Relaxed structures from a DFT study of a free-standing (100) film of 6 cation layers cut from polar orthorhombic (Pca21) ZrO2; polar axis c, at +1.5% biaxial strain, bare

They can include metastable forms, forms that only their symmetry keeps from distorting, and reference structures, such as a clean host or a free molecule. Many lattices were held, and may come from another functional. Learned potentials proposed many of the starting structures, and made any amorphous part.

A bulk crystal (ZrO2), relaxed in r2SCAN+rVV10 with the lattice of the film's plane held:
{"group": "Pca2_1", "cell": {"a": 5.22, "b": 5.138, "c": 5.161}, "sites": [["O", "4a", 0.1364, 0.0655, 0.6009], ["O", "4a", 0.2296, 0.5345, 0.0004], ["Zr", "4a", 0.0292, 0.2655, 0.2478]]}

A film (24 O and 12 Zr atoms), relaxed in r2SCAN+rVV10:
36
Lattice="5.1382 0 0 0 5.1609 0 0 0 29.1" pbc="T T F"
O 2.566 2.546 6.984
O 0.033 0.077 7.121
Zr 1.349 3.831 7.9
Zr 3.863 1.303 8.02
O 5.001 2.819 8.772
O 2.522 5.146 8.923
O 2.506 2.59 9.572
O 4.969 0.311 9.793
Zr 3.815 3.879 10.489
Zr 1.326 1.322 10.713
O 0.251 2.974 11.417
O 2.696 0.033 11.664
O 2.709 2.626 12.153
O 0.259 0.417 12.442
Zr 1.362 3.899 13.116
Zr 3.82 1.329 13.358
O 4.91 3.009 14.048
O 2.464 0.054 14.325
O 2.46 2.638 14.775
O 4.907 0.428 15.064
Zr 3.823 3.917 15.757
Zr 1.344 1.331 15.981
O 0.24 2.968 16.695
O 2.681 0.067 16.934
O 2.721 2.664 17.431
O 0.2 0.346 17.676
Zr 1.378 3.937 18.399
Zr 3.85 1.357 18.592
O 5.123 2.798 19.356
O 2.439 0.186 19.5
O 2.453 2.858 20.195
O 4.839 0.401 20.374
Zr 0.991 1.745 21.139
Zr 3.498 4.324 21.206
O 4.896 3.022 22.036
O 2.245 0.413 22.116

A film (24 O and 12 Zr atoms), relaxed in r2SCAN+rVV10:
36
Lattice="5.1382 0 0 0 5.1609 0 0 0 29.1" pbc="T T F"
O 2.557 2.598 6.978
O 0.027 0.138 7.127
Zr 1.344 3.884 7.895
Zr 3.854 1.361 8.023
O 4.984 2.888 8.759
O 2.508 0.039 8.932
O 2.495 2.643 9.563
O 4.947 0.385 9.806
Zr 3.806 3.932 10.483
Zr 1.327 1.373 10.718
O 0.261 3.047 11.395
O 2.695 0.079 11.678
O 2.707 2.669 12.14
O 0.266 0.49 12.457
Zr 1.354 3.944 13.105
Zr 3.804 1.372 13.365
O 4.875 3.086 14.012
O 2.44 0.093 14.345
O 2.44 2.674 14.755
O 4.875 0.506 15.088
Zr 3.803 3.952 15.734
Zr 1.354 1.364 15.995
O 0.266 3.071 16.643
O 2.707 0.089 16.96
O 2.694 2.66 17.422
O 0.26 0.467 17.705
Zr 1.326 3.954 18.382
Zr 3.805 1.352 18.617
O 4.947 2.966 19.294
O 2.494 0.063 19.537
O 2.507 2.619 20.168
O 4.983 0.308 20.341
Zr 3.853 3.942 21.077
Zr 1.343 1.303 21.205
O 0.026 2.719 21.973
O 2.556 0.018 22.122

A film (24 O and 12 Zr atoms), relaxed in r2SCAN+rVV10:
36
Lattice="5.1382 0 0 0 5.1609 0 0 0 29.4" pbc="T T F"
O 2.706 1.7 7.025
O 0.178 4.473 7.271
Zr 1.449 2.955 7.924
Zr 3.976 0.519 8.138
O 2.712 4.222 8.729
O 5.09 2.089 9.06
O 2.483 1.792 9.629
O 4.849 4.856 10.01
Zr 3.618 3.269 10.533
Zr 1.039 0.949 10.873
O 2.288 4.538 11.373
O 5.104 2.522 11.828
O 2.563 2.133 12.236
O 0.225 0.118 12.704
Zr 1.466 3.676 13.179
Zr 4.032 1.388 13.559
O 2.798 4.949 14.026
O 5.121 2.95 14.516
O 2.523 2.545 14.883
O 4.846 0.545 15.373
Zr 3.611 4.106 15.841
Zr 1.039 1.818 16.22
O 2.281 0.216 16.695
O 5.081 3.361 17.163
O 2.54 2.972 17.572
O 0.219 0.957 18.026
Zr 1.468 4.546 18.526
Zr 4.027 2.226 18.867
O 2.798 0.637 19.389
O 0.026 3.702 19.771
O 2.558 3.405 20.34
O 4.936 1.272 20.67
Zr 3.672 4.975 21.262
Zr 1.06 2.539 21.475
O 2.331 1.02 22.128
O 4.941 3.793 22.375
